Relaxed structures from a DFT study of the reaction O-H* + SiH4 → O-SiH3* + H2 (first ligand exchange) on amorphous SiO2 with 4.1 OH per nm²

They can include metastable forms and reference structures, such as a clean host or a free molecule. Learned potentials proposed many of the starting structures, and made any amorphous part.

A slab (H16O60Si30), relaxed in r2SCAN+rVV10 with the first 34 atoms held:
106
Lattice="12.0481 0 0 -0.1842 12.0409 0 0 0 27.5" pbc="T T F"
H 6.495 8.504 6
H 1.397 2.37 6.221
H 5.891 4.253 6.189
H 11.44 11.547 6.235
O 0.269 11.591 6.618
O 0.771 2.226 6.933
O 8.161 3.645 7.092
H 10.633 4.226 7.212
Si 6.606 3.958 7.436
Si 6.571 8.685 7.449
Si 0.771 0.764 7.654
O 7.192 10.182 7.743
H 2.94 4.14 7.884
Si 9.444 3.98 8.027
O 5.941 2.668 8.148
O 7.549 7.546 8.092
O 5.076 8.57 8.086
O 2.237 0.405 8.21
O 6.488 5.182 8.481
O 9.145 0.083 8.704
O 11.695 0.874 8.784
O 9.067 5.368 8.81
O 3.884 10.753 8.875
O 9.703 2.679 8.951
Si 7.654 6.183 8.968
Si 7.948 10.878 9
Si 3.326 0.06 9.347
Si 10.2 1.178 9.301
Si 4.285 9.267 9.312
O 8.806 9.659 9.647
O 2.968 8.441 9.835
O 6.863 11.426 10.101
O 5.329 9.28 10.562
O 2.308 11.819 10.685
Si 3.015 4.291 9.329
O 3.006 5.887 9.458
O 4.471 1.165 9.661
Si 5.367 2.515 9.669
O 4.385 3.747 9.988
O 1.807 3.579 10.149
O 7.323 6.417 10.536
Si 2.851 7.019 10.568
O 6.533 2.625 10.805
O 10.353 1.095 10.903
Si 9.196 9.473 11.216
O 1.406 6.789 11.273
O 10.681 9.999 11.505
O 11.735 3.272 11.56
O 4.137 7.024 11.57
Si 1.304 3.305 11.666
O 9.002 7.96 11.714
Si 7.105 11.491 11.705
O 9.046 3.178 11.784
Si 10.455 2.359 11.919
Si 4.962 8.396 11.908
O 7.965 0.862 12.033
Si 7.609 2.435 12.009
Si 7.658 7.081 11.966
Si 2.013 0.276 12.144
O 8.177 10.361 12.104
O 1.956 1.912 12.223
O 0.337 11.781 12.381
O 6.409 7.995 12.488
O 1.708 4.572 12.63
Si 1.183 6.118 12.737
O 5.861 11.325 12.726
Si 11.426 10.573 12.818
O 3.969 9.245 12.851
O 7.942 6.049 13.17
O 11.718 6.123 13.341
O 2.771 11.608 13.261
O 10.726 1.822 13.412
O 0.221 9.309 13.371
O 7.121 2.76 13.516
O 1.964 7.169 13.711
O 10.366 11.224 13.886
Si 3.369 10.264 13.957
Si 1.168 8.444 14.371
Si 5.945 11.281 14.378
Si 10.283 0.696 14.476
H 8.004 10.408 14.466
Si 8.239 6.46 14.73
O 8.723 0.928 14.8
Si 11.195 6.585 14.831
O 9.708 7.182 14.753
O 6.205 0.735 14.949
Si 7.367 1.854 14.87
O 2.279 9.49 14.884
O 7.132 10.274 14.858
O 4.57 10.67 14.939
H 0.828 3.322 15.1
H 7.028 8.339 15.131
H 2.096 1.28 15.263
O 7.113 7.402 15.365
O 0.149 7.736 15.421
O 8.348 5.109 15.631
H 3.151 3.427 15.703
H 11.761 4.58 15.73
O 11.203 0.942 15.789
Si 1.914 2.625 15.845
O 11.111 5.289 15.817
H 9.26 4.93 15.919
H 7.542 3.702 16.065
O 7.31 2.759 16.18
H 10.901 0.594 16.63
H 1.523 2.535 17.27

A slab (H16O60Si30), relaxed in r2SCAN+rVV10 with the first 34 atoms held:
106
Lattice="12.0481 0 0 -0.1842 12.0409 0 0 0 27.5" pbc="T T F"
H 6.495 8.504 6
H 1.397 2.37 6.221
H 5.891 4.253 6.189
H 11.44 11.547 6.235
O 0.269 11.591 6.618
O 0.771 2.226 6.933
O 8.161 3.645 7.092
H 10.633 4.226 7.212
Si 6.606 3.958 7.436
Si 6.571 8.685 7.449
Si 0.771 0.764 7.654
O 7.192 10.182 7.743
H 2.94 4.14 7.884
Si 9.444 3.98 8.027
O 5.941 2.668 8.148
O 7.549 7.546 8.092
O 5.076 8.57 8.086
O 2.237 0.405 8.21
O 6.488 5.182 8.481
O 9.145 0.083 8.704
O 11.695 0.874 8.784
O 9.067 5.368 8.81
O 3.884 10.753 8.875
O 9.703 2.679 8.951
Si 7.654 6.183 8.968
Si 7.948 10.878 9
Si 3.326 0.06 9.347
Si 10.2 1.178 9.301
Si 4.285 9.267 9.312
O 8.806 9.659 9.647
O 2.968 8.441 9.835
O 6.863 11.426 10.101
O 5.329 9.28 10.562
O 2.308 11.819 10.685
Si 3.017 4.296 9.328
O 3.022 5.893 9.453
O 4.472 1.164 9.66
Si 5.366 2.514 9.669
O 4.384 3.745 9.989
O 1.804 3.6 10.151
O 7.322 6.42 10.536
Si 2.855 7.018 10.568
O 6.53 2.623 10.808
O 10.352 1.097 10.902
Si 9.196 9.474 11.216
O 1.411 6.777 11.27
O 11.728 3.281 11.549
O 10.681 10 11.502
O 4.136 7.027 11.575
Si 1.296 3.311 11.663
O 9.001 7.961 11.716
Si 7.106 11.492 11.705
O 9.042 3.181 11.777
Si 10.452 2.366 11.914
Si 4.961 8.401 11.911
O 7.964 0.863 12.036
Si 7.608 2.436 12.01
Si 7.656 7.082 11.966
Si 2.011 0.281 12.141
O 8.177 10.362 12.104
O 1.947 1.915 12.207
O 0.336 11.782 12.378
O 6.407 7.996 12.492
O 1.697 4.568 12.644
Si 1.185 6.12 12.741
O 5.862 11.323 12.724
O 3.965 9.257 12.847
Si 11.423 10.576 12.816
O 7.944 6.047 13.167
O 11.722 6.138 13.344
O 2.769 11.626 13.267
O 10.727 1.832 13.405
O 0.218 9.313 13.37
O 7.125 2.762 13.519
O 1.969 7.18 13.705
O 10.361 11.228 13.882
Si 3.37 10.278 13.955
Si 1.173 8.453 14.365
Si 5.95 11.278 14.377
Si 10.298 0.705 14.473
H 8.008 10.403 14.466
H 4.131 4.27 14.605
Si 8.249 6.441 14.728
O 8.74 0.945 14.811
Si 11.208 6.593 14.839
O 9.714 7.167 14.759
O 6.217 0.732 14.945
Si 7.375 1.855 14.873
O 2.278 9.504 14.88
O 7.136 10.267 14.855
O 4.573 10.673 14.938
H 2.602 2.419 15.017
H 7.027 8.308 15.141
O 7.121 7.374 15.379
O 0.162 7.746 15.424
Si 3.139 3.696 15.541
O 8.368 5.083 15.617
H 2.003 4.655 15.682
O 11.247 0.952 15.761
O 11.134 5.301 15.831
H 9.275 4.901 15.914
H 11.912 4.749 15.954
H 7.537 3.697 16.072
O 7.284 2.759 16.183
H 11.078 0.459 16.565
H 3.736 3.491 16.879

A slab (H16O60Si30), relaxed in r2SCAN+rVV10 with the first 34 atoms held:
106
Lattice="12.0481 0 0 -0.1842 12.0409 0 0 0 27.5" pbc="T T F"
H 6.495 8.504 6
H 1.397 2.37 6.221
H 5.891 4.253 6.189
H 11.44 11.547 6.235
O 0.269 11.591 6.618
O 0.771 2.226 6.933
O 8.161 3.645 7.092
H 10.633 4.226 7.212
Si 6.606 3.958 7.436
Si 6.571 8.685 7.449
Si 0.771 0.764 7.654
O 7.192 10.182 7.743
H 2.94 4.14 7.884
Si 9.444 3.98 8.027
O 5.941 2.668 8.148
O 7.549 7.546 8.092
O 5.076 8.57 8.086
O 2.237 0.405 8.21
O 6.488 5.182 8.481
O 9.145 0.083 8.704
O 11.695 0.874 8.784
O 9.067 5.368 8.81
O 3.884 10.753 8.875
O 9.703 2.679 8.951
Si 7.654 6.183 8.968
Si 7.948 10.878 9
Si 3.326 0.06 9.347
Si 10.2 1.178 9.301
Si 4.285 9.267 9.312
O 8.806 9.659 9.647
O 2.968 8.441 9.835
O 6.863 11.426 10.101
O 5.329 9.28 10.562
O 2.308 11.819 10.685
Si 3.018 4.294 9.328
O 3.02 5.891 9.449
O 4.47 1.165 9.659
Si 5.366 2.514 9.669
O 4.386 3.747 9.988
O 1.81 3.593 10.154
O 7.321 6.418 10.537
Si 2.855 7.016 10.563
O 6.529 2.623 10.806
O 10.351 1.097 10.902
Si 9.193 9.474 11.218
O 1.407 6.775 11.26
O 11.73 3.28 11.542
O 10.676 9.998 11.516
O 4.135 7.025 11.572
Si 1.298 3.306 11.665
O 8.999 7.96 11.715
Si 7.104 11.492 11.706
O 9.039 3.185 11.769
Si 10.449 2.371 11.908
Si 4.959 8.399 11.909
O 7.961 0.864 12.037
Si 7.607 2.437 12.008
Si 7.653 7.083 11.966
Si 2.009 0.276 12.143
O 8.174 10.362 12.104
O 1.944 1.91 12.217
O 0.335 11.775 12.377
O 6.404 7.997 12.49
O 1.694 4.566 12.644
Si 1.179 6.115 12.727
O 5.859 11.322 12.725
O 3.96 9.252 12.843
Si 11.415 10.581 12.83
O 7.935 6.053 13.173
O 11.712 6.125 13.325
O 2.762 11.615 13.27
O 10.719 1.849 13.403
O 0.196 9.314 13.401
O 7.126 2.768 13.516
O 1.955 7.173 13.697
O 10.363 11.253 13.89
Si 3.367 10.267 13.956
Si 1.164 8.443 14.372
Si 5.945 11.283 14.378
Si 10.291 0.729 14.479
H 8.026 10.467 14.557
Si 8.233 6.464 14.732
O 8.728 0.946 14.809
Si 11.198 6.568 14.819
O 9.713 7.163 14.756
O 6.207 0.739 14.94
Si 7.365 1.862 14.871
O 2.282 9.482 14.881
O 7.132 10.28 14.868
O 4.572 10.666 14.935
H 7.046 8.362 15.127
O 7.125 7.426 15.368
O 0.159 7.707 15.425
O 8.324 5.118 15.641
O 11.227 1.006 15.768
H 11.812 4.615 15.827
O 11.108 5.266 15.801
H 9.23 4.915 15.924
H 7.509 3.709 16.069
O 7.29 2.764 16.182
H 9.891 9.576 16.289
H 11.002 0.61 16.613
H 0.133 10.285 16.69
Si 10.887 9.942 17.32
H 10.397 11.163 18.023
H 11.05 8.852 18.305

A slab (H16O60Si30), relaxed in r2SCAN+rVV10 with the first 34 atoms held:
106
Lattice="12.0481 0 0 -0.1842 12.0409 0 0 0 27.5" pbc="T T F"
H 6.495 8.504 6
H 1.397 2.37 6.221
H 5.891 4.253 6.189
H 11.44 11.547 6.236
O 0.269 11.59 6.618
O 0.771 2.226 6.933
O 8.161 3.645 7.092
H 10.634 4.226 7.212
Si 6.606 3.958 7.436
Si 6.571 8.685 7.449
Si 0.771 0.764 7.654
O 7.192 10.182 7.744
H 2.94 4.14 7.884
Si 9.444 3.98 8.027
O 5.941 2.668 8.148
O 7.549 7.546 8.092
O 5.076 8.57 8.086
O 2.237 0.405 8.21
O 6.488 5.182 8.481
O 9.145 0.083 8.704
O 11.695 0.874 8.784
O 9.067 5.368 8.81
O 3.884 10.753 8.875
O 9.703 2.679 8.951
Si 7.654 6.183 8.968
Si 7.948 10.878 9
Si 3.326 0.06 9.346
Si 10.2 1.178 9.301
Si 4.285 9.267 9.312
O 8.806 9.659 9.647
O 2.968 8.441 9.835
O 6.863 11.426 10.101
O 5.329 9.28 10.562
O 2.308 11.819 10.685
Si 3.017 4.294 9.329
O 3.016 5.891 9.451
O 4.471 1.165 9.66
Si 5.367 2.515 9.671
O 4.385 3.748 9.988
O 1.808 3.595 10.156
O 7.322 6.42 10.536
Si 2.854 7.017 10.565
O 6.528 2.624 10.812
O 10.351 1.096 10.902
Si 9.197 9.474 11.215
O 1.409 6.778 11.269
O 11.731 3.278 11.55
O 10.683 9.999 11.5
O 4.137 7.025 11.57
Si 1.299 3.309 11.669
O 9.002 7.961 11.716
Si 7.107 11.49 11.705
O 9.042 3.181 11.776
Si 10.452 2.365 11.913
Si 4.961 8.398 11.909
O 7.963 0.862 12.037
Si 7.609 2.435 12.013
Si 7.657 7.082 11.965
Si 2.014 0.28 12.143
O 8.181 10.362 12.103
O 1.949 1.914 12.217
O 0.338 11.78 12.378
O 6.408 7.995 12.491
O 1.694 4.57 12.647
Si 1.183 6.119 12.738
O 5.865 11.316 12.725
O 3.965 9.25 12.848
Si 11.426 10.574 12.813
O 7.947 6.048 13.167
O 11.721 6.14 13.349
O 2.773 11.623 13.265
O 10.724 1.831 13.404
O 0.22 9.308 13.364
O 7.134 2.758 13.526
O 1.969 7.181 13.7
O 10.367 11.22 13.884
Si 3.374 10.275 13.954
H 4.772 5.711 14.144
Si 1.175 8.455 14.364
Si 5.956 11.271 14.377
Si 10.307 0.701 14.472
H 8.02 10.413 14.499
Si 8.249 6.447 14.726
O 8.749 0.932 14.814
Si 11.208 6.6 14.841
O 9.713 7.173 14.76
O 6.23 0.722 14.947
Si 7.386 1.847 14.877
O 2.278 9.505 14.879
O 7.138 10.255 14.856
O 4.578 10.666 14.937
H 7.033 8.324 15.13
O 7.121 7.388 15.369
O 0.164 7.751 15.425
Si 4.294 5.843 15.54
O 8.356 5.093 15.621
H 2.989 5.137 15.661
O 11.265 0.953 15.752
O 11.128 5.314 15.842
H 9.257 4.909 15.93
H 4.098 7.269 15.888
H 11.898 4.765 16.002
H 7.525 3.692 16.076
O 7.306 2.747 16.19
H 11.182 0.388 16.52
H 5.257 5.212 16.471

A slab (H14O60Si30), relaxed in r2SCAN+rVV10 with the first 34 atoms held:
104
Lattice="12.0481 0 0 -0.1842 12.0409 0 0 0 27.5" pbc="T T F"
H 6.495 8.504 6
H 1.397 2.37 6.221
H 5.891 4.253 6.189
H 11.44 11.547 6.235
O 0.269 11.591 6.618
O 0.771 2.226 6.933
O 8.161 3.645 7.092
H 10.633 4.226 7.212
Si 6.606 3.958 7.436
Si 6.571 8.685 7.449
Si 0.771 0.764 7.654
O 7.192 10.182 7.743
H 2.94 4.14 7.884
Si 9.444 3.98 8.027
O 5.941 2.668 8.148
O 7.549 7.546 8.092
O 5.076 8.57 8.086
O 2.237 0.405 8.21
O 6.488 5.182 8.481
O 9.145 0.083 8.704
O 11.695 0.874 8.784
O 9.067 5.368 8.81
O 3.884 10.753 8.875
O 9.703 2.679 8.951
Si 7.654 6.183 8.968
Si 7.948 10.878 9
Si 3.326 0.06 9.347
Si 10.2 1.178 9.301
Si 4.285 9.267 9.312
O 8.806 9.659 9.647
O 2.968 8.441 9.835
O 6.863 11.426 10.101
O 5.329 9.28 10.562
O 2.308 11.819 10.685
Si 3.018 4.295 9.33
O 3.014 5.891 9.455
O 4.469 1.165 9.66
Si 5.367 2.514 9.67
O 4.388 3.749 9.987
O 1.813 3.591 10.159
O 7.324 6.418 10.536
Si 2.854 7.019 10.569
O 6.528 2.619 10.812
O 10.354 1.096 10.901
Si 9.199 9.473 11.215
O 1.41 6.781 11.275
O 11.731 3.28 11.549
O 10.684 9.999 11.5
O 4.138 7.026 11.573
Si 1.3 3.31 11.672
O 9.006 7.959 11.712
Si 7.108 11.49 11.706
O 9.041 3.183 11.767
Si 10.45 2.369 11.907
Si 4.964 8.399 11.91
O 7.968 0.861 12.038
Si 7.61 2.434 12.011
Si 7.66 7.082 11.966
Si 2.015 0.278 12.144
O 8.182 10.362 12.102
O 1.945 1.913 12.226
O 0.34 11.781 12.389
O 6.411 7.998 12.487
O 1.692 4.569 12.652
Si 1.181 6.12 12.743
O 5.866 11.322 12.728
O 3.968 9.252 12.848
Si 11.426 10.57 12.816
O 7.945 6.052 13.171
O 11.717 6.137 13.346
O 2.775 11.62 13.264
O 10.719 1.832 13.399
O 0.222 9.308 13.368
O 7.142 2.76 13.524
O 1.966 7.173 13.713
O 10.367 11.224 13.882
Si 3.375 10.273 13.956
Si 1.172 8.45 14.37
Si 5.957 11.278 14.381
Si 10.301 0.697 14.47
H 8.031 10.44 14.552
Si 8.239 6.464 14.731
O 8.756 0.946 14.829
Si 11.198 6.598 14.837
O 9.708 7.185 14.76
O 6.232 0.731 14.946
Si 7.387 1.856 14.882
O 2.282 9.499 14.88
O 7.136 10.265 14.865
O 4.577 10.674 14.937
H 7.037 8.346 15.138
O 7.112 7.406 15.363
O 0.156 7.745 15.425
O 8.346 5.111 15.63
H 1.737 0.804 15.724
H 0.676 2.957 15.653
O 11.226 0.89 15.773
H 11.817 4.646 15.838
O 11.114 5.305 15.828
H 9.252 4.936 15.935
H 7.533 3.707 16.073
Si 0.586 1.583 16.232
O 7.304 2.764 16.187
H 0.61 1.677 17.704

A slab (H14O60Si30), relaxed in r2SCAN+rVV10 with the first 34 atoms held:
104
Lattice="12.0481 0 0 -0.1842 12.0409 0 0 0 27.5" pbc="T T F"
H 6.495 8.504 6
H 1.397 2.37 6.221
H 5.891 4.253 6.189
H 11.44 11.547 6.235
O 0.269 11.591 6.618
O 0.771 2.226 6.933
O 8.161 3.645 7.092
H 10.633 4.226 7.212
Si 6.606 3.958 7.436
Si 6.571 8.685 7.449
Si 0.771 0.764 7.654
O 7.192 10.182 7.743
H 2.94 4.14 7.884
Si 9.444 3.98 8.027
O 5.941 2.668 8.148
O 7.549 7.546 8.092
O 5.076 8.57 8.086
O 2.237 0.405 8.21
O 6.488 5.182 8.481
O 9.145 0.083 8.704
O 11.695 0.874 8.784
O 9.067 5.368 8.81
O 3.884 10.753 8.875
O 9.703 2.679 8.951
Si 7.654 6.183 8.968
Si 7.948 10.878 9
Si 3.326 0.06 9.347
Si 10.2 1.178 9.301
Si 4.285 9.267 9.312
O 8.806 9.659 9.647
O 2.968 8.441 9.835
O 6.863 11.426 10.101
O 5.329 9.28 10.562
O 2.308 11.819 10.685
Si 3.018 4.295 9.33
O 3.015 5.892 9.458
O 4.47 1.165 9.661
Si 5.368 2.514 9.67
O 4.387 3.747 9.988
O 1.811 3.595 10.16
O 7.321 6.418 10.536
Si 2.853 7.019 10.571
O 6.529 2.62 10.812
O 10.353 1.095 10.902
Si 9.198 9.47 11.213
O 1.41 6.782 11.277
O 10.688 9.989 11.492
O 11.73 3.278 11.551
O 4.136 7.029 11.577
Si 1.299 3.311 11.672
O 9.002 7.957 11.712
Si 7.11 11.49 11.705
O 9.043 3.181 11.773
Si 10.452 2.364 11.911
Si 4.961 8.402 11.911
O 7.969 0.861 12.037
Si 7.611 2.434 12.012
Si 7.655 7.082 11.966
Si 2.012 0.28 12.142
O 8.184 10.361 12.102
O 1.946 1.914 12.222
O 0.335 11.781 12.373
O 6.408 8 12.488
O 1.688 4.569 12.654
Si 1.179 6.121 12.745
O 5.868 11.323 12.727
O 3.966 9.259 12.846
Si 11.432 10.565 12.803
O 7.938 6.052 13.172
O 11.714 6.142 13.347
O 2.765 11.624 13.27
O 10.724 1.826 13.403
O 0.237 9.309 13.354
O 7.141 2.758 13.525
O 1.967 7.17 13.718
O 10.365 11.211 13.866
Si 3.373 10.277 13.957
Si 1.176 8.453 14.368
Si 5.958 11.278 14.38
Si 10.307 0.679 14.461
H 8.023 10.415 14.513
Si 8.233 6.471 14.73
O 8.763 0.943 14.822
Si 11.192 6.612 14.834
O 9.701 7.194 14.752
Si 7.396 1.854 14.879
O 2.285 9.499 14.883
O 7.136 10.26 14.858
O 4.576 10.679 14.936
O 6.24 0.729 14.951
H 7.032 8.355 15.136
O 7.106 7.414 15.36
O 0.15 7.76 15.42
O 8.341 5.123 15.635
O 11.246 0.819 15.76
O 11.105 5.326 15.834
H 11.823 4.686 15.883
H 9.246 4.953 15.947
H 0.606 2.935 15.962
H 7.541 3.708 16.068
O 7.33 2.761 16.187
Si 11.954 1.89 16.769
H 0.903 1.181 17.592
H 10.939 2.56 17.613

A slab (H14O60Si30), relaxed in r2SCAN+rVV10 with the first 34 atoms held:
104
Lattice="12.0481 0 0 -0.1842 12.0409 0 0 0 27.5" pbc="T T F"
H 6.495 8.504 6
H 1.397 2.37 6.221
H 5.891 4.253 6.189
H 11.44 11.547 6.235
O 0.269 11.591 6.618
O 0.771 2.226 6.933
O 8.161 3.645 7.092
H 10.633 4.226 7.212
Si 6.606 3.958 7.436
Si 6.571 8.685 7.449
Si 0.771 0.764 7.654
O 7.192 10.182 7.743
H 2.94 4.14 7.884
Si 9.444 3.98 8.027
O 5.941 2.668 8.148
O 7.549 7.546 8.092
O 5.076 8.57 8.086
O 2.237 0.405 8.21
O 6.488 5.182 8.481
O 9.145 0.083 8.704
O 11.695 0.874 8.784
O 9.067 5.368 8.81
O 3.884 10.753 8.875
O 9.703 2.679 8.951
Si 7.654 6.183 8.968
Si 7.948 10.878 9
Si 3.326 0.06 9.347
Si 10.2 1.178 9.301
Si 4.285 9.267 9.312
O 8.806 9.659 9.647
O 2.968 8.441 9.835
O 6.863 11.426 10.101
O 5.329 9.28 10.562
O 2.308 11.819 10.685
Si 3.013 4.298 9.331
O 3.011 5.893 9.459
O 4.472 1.164 9.661
Si 5.363 2.516 9.668
O 4.386 3.75 9.987
O 1.81 3.591 10.158
O 7.314 6.424 10.531
Si 2.849 7.02 10.575
O 6.523 2.618 10.818
O 10.337 1.09 10.903
Si 9.202 9.466 11.212
O 1.41 6.784 11.283
O 11.732 3.267 11.546
O 10.688 9.992 11.487
O 4.139 7.027 11.573
Si 1.301 3.315 11.674
O 8.998 7.956 11.712
Si 7.108 11.481 11.702
O 9.04 3.177 11.768
Si 10.453 2.361 11.91
Si 4.962 8.398 11.911
Si 7.612 2.435 12.006
Si 7.654 7.077 11.965
Si 2.009 0.284 12.141
O 7.946 0.857 12.071
O 8.188 10.361 12.103
O 1.954 1.917 12.221
O 0.327 11.796 12.368
O 6.409 7.998 12.494
O 1.687 4.575 12.646
O 5.862 11.294 12.716
Si 1.17 6.125 12.756
O 3.967 9.256 12.848
Si 11.434 10.57 12.798
O 7.934 6.022 13.145
O 11.708 6.166 13.344
O 0.253 9.325 13.34
O 2.76 11.621 13.269
O 10.707 1.823 13.402
O 7.155 2.765 13.536
O 1.968 7.176 13.719
O 10.357 11.212 13.857
Si 3.36 10.269 13.956
Si 1.166 8.452 14.368
H 7.988 10.281 14.394
Si 5.956 11.226 14.361
Si 10.335 0.675 14.473
Si 8.266 6.388 14.713
O 9.693 7.174 14.723
Si 7.404 1.809 14.834
O 7.136 10.218 14.844
O 6.261 0.685 14.933
O 8.795 0.973 14.887
Si 11.195 6.596 14.858
O 2.278 9.499 14.887
O 4.568 10.671 14.937
H 7 8.207 15.178
O 7.107 7.27 15.394
O 0.132 7.783 15.414
O 8.543 5.042 15.559
O 11.288 0.8 15.754
H 7.883 4.368 15.791
H 0.935 2.709 15.863
O 11.277 5.339 15.864
H 10.41 4.932 16.018
O 7.25 2.817 16.104
Si 0 1.919 16.692
H 7.209 2.439 16.985
H 11.03 2.802 17.311
H 0.732 1.187 17.748

A slab (H14O60Si30), relaxed in r2SCAN+rVV10 with the first 34 atoms held:
104
Lattice="12.0481 0 0 -0.1842 12.0409 0 0 0 27.5" pbc="T T F"
H 6.495 8.504 6
H 1.397 2.37 6.221
H 5.891 4.253 6.189
H 11.44 11.547 6.235
O 0.269 11.591 6.618
O 0.771 2.226 6.933
O 8.161 3.645 7.092
H 10.633 4.226 7.212
Si 6.606 3.958 7.436
Si 6.571 8.685 7.449
Si 0.771 0.764 7.654
O 7.192 10.182 7.743
H 2.94 4.14 7.884
Si 9.444 3.98 8.027
O 5.941 2.668 8.148
O 7.549 7.546 8.092
O 5.076 8.57 8.086
O 2.237 0.405 8.21
O 6.488 5.182 8.481
O 9.145 0.083 8.704
O 11.695 0.874 8.784
O 9.067 5.368 8.81
O 3.884 10.753 8.875
O 9.703 2.679 8.951
Si 7.654 6.183 8.968
Si 7.948 10.878 9
Si 3.326 0.06 9.347
Si 10.2 1.178 9.301
Si 4.285 9.267 9.312
O 8.806 9.659 9.647
O 2.968 8.441 9.835
O 6.863 11.426 10.101
O 5.329 9.28 10.562
O 2.308 11.819 10.685
Si 3.02 4.286 9.326
O 3.017 5.883 9.457
O 4.471 1.164 9.66
Si 5.364 2.513 9.663
O 4.389 3.748 9.99
O 1.816 3.555 10.13
O 7.33 6.413 10.539
Si 2.854 7.017 10.562
O 6.538 2.625 10.786
O 10.359 1.1 10.902
Si 9.177 9.493 11.222
O 1.402 6.783 11.251
O 10.65 10.04 11.518
O 11.756 3.27 11.55
O 4.13 7.029 11.577
O 9.057 3.201 11.719
Si 1.325 3.287 11.654
O 9.021 7.969 11.688
Si 7.089 11.508 11.713
Si 10.46 2.379 11.899
Si 4.977 8.389 11.915
O 7.974 0.876 12.028
Si 7.632 2.452 11.968
Si 7.696 7.078 11.96
Si 1.992 0.263 12.139
O 8.127 10.348 12.106
O 1.965 1.897 12.222
O 0.306 11.798 12.363
O 6.416 7.948 12.5
O 1.759 4.557 12.597
Si 1.178 6.081 12.698
O 5.835 11.406 12.739
Si 11.398 10.598 12.833
O 4.018 9.237 12.896
O 8.06 6.05 13.148
O 11.711 6.028 13.285
O 2.711 11.561 13.259
O 10.674 1.872 13.407
O 0.183 9.327 13.386
O 7.162 2.823 13.473
O 1.914 7.141 13.703
O 10.363 11.263 13.908
Si 3.337 10.241 13.973
Si 1.091 8.407 14.363
Si 5.876 11.413 14.396
Si 10.291 0.732 14.483
Si 8.385 6.509 14.686
O 8.718 0.954 14.815
Si 7.405 1.94 14.835
H 7.652 8.726 14.773
O 6.181 0.881 14.947
Si 11.433 6.2 14.903
O 8.391 8.103 14.861
O 2.252 9.42 14.877
O 7.071 10.449 14.938
O 4.508 10.766 14.943
H 7.958 10.826 14.92
O 9.858 6.029 15.134
H 5.339 7.35 15.286
O 0.042 7.647 15.362
H 4.873 4.983 15.568
O 7.304 5.743 15.64
O 0.079 4.999 15.747
O 11.219 0.855 15.797
H 7.499 3.887 15.931
Si 5.729 6.111 16.003
O 7.481 2.931 16.092
H 0.955 5.15 16.105
H 11.248 1.699 16.252
H 5.609 6.31 17.463
